Crystal record: FrAgHfF6 (P312)

FrAgHfF6 was derived from FrAgTiF6 (P312; itself a constructed crystal) by replacing Ti by Hf.

Our DFT code relaxed the cell in HSE06, with our DFT code's soft PAW datasets, plane waves to 480 eV, Gaussian smearing of 0.02 eV. A copy was also relaxed with r2SCAN (our DFT code) and the machine-learned potential PET-MAD-S 1.6.

Computing times, on virtual CPUs of a shared AMD EPYC server
Method | k-points | One run
HSE06 (our DFT code) | 5×5×4 | 78 s on 4 CPUs
r2SCAN (our DFT code) | 5×5×4 | 54 s on 1 CPU
r2SCAN+rVV10 (our DFT code) | 5×5×4 | 27 s on 1 CPU
HSEsol (our DFT code) | 3×3×3 | 87 s on 1 CPU
HSE06+BSE (VASP) | 6×6×5 | not given
PET-MAD-S 1.6 | n/a | under 1 s on 1 CPU
One run is the wall time to compute the 9-atom cell from scratch, at fixed geometry with those k-points, plus any analysis of its bands, orbitals and charges, which differs between methods. Semilocal runs correct the energies, forces and stresses of HSEsol (our DFT code) for a coarse k-mesh, and a single run's time leaves them out. The time of a method with +BSE in its name includes its semilocal bands and screening, but not the run whose gap it borrows.

The crystal is trigonal (P312). Its primitive cell in POSCAR format:
FrAgHfF6
1.0
6.2359 0 0
-3.118 5.4005 0
0 0 6.2856
F Hf Ag Fr
6 1 1 1
Direct
0.4134 0.0583 0.6818
0.9417 0.3552 0.6818
0.6448 0.5866 0.6818
0.9417 0.5866 0.3182
0.6448 0.0583 0.3182
0.4134 0.3552 0.3182
0.6667 0.3333 0.5
0.3333 0.6667 0.5
0 0 0

Fr has 6 F at 3.14 Å; Hf has 6 F at 2.01 Å; Ag has 6 F at 2.51 Å.

At 0 K, PBEsol in our DFT code finds no imaginary vibration at the zone centre.

Band gap (eV): HSE06 gives 5.37, r2SCAN gives 3.81
Formation energy (eV/atom): HSE06 gives −3.132, r2SCAN gives −3.204, PET-MAD-S 1.6 gives −3.203
Volume per atom (Å³): HSE06 gives 23.52, r2SCAN gives 22.75, PET-MAD-S 1.6 gives 22.52
Bulk modulus (GPa): PET-MAD-S 1.6 gives 26
Harmonic-mean electron mass (m_e): HSE06 gives 0.632, r2SCAN gives 0.630
Shear modulus (GPa): PET-MAD-S 1.6 gives 5

In HSE06 the gap is direct. Excitons were added by the Bethe-Salpeter equation (HSE06+BSE, in VASP), on r2SCAN bands moved rigidly to the gap of HSE06. In tests, such excitons' binding energies lay 10 to 90% above those of published calculations. The ions are held still. In a polar crystal their screening weakens the real binding, at times severalfold if it is well under 1 eV. In HSE06+BSE, the lowest direct exciton's binding energy is 3.40 eV. The binding energy counts from the smallest direct gap, and that exciton is dark or weak.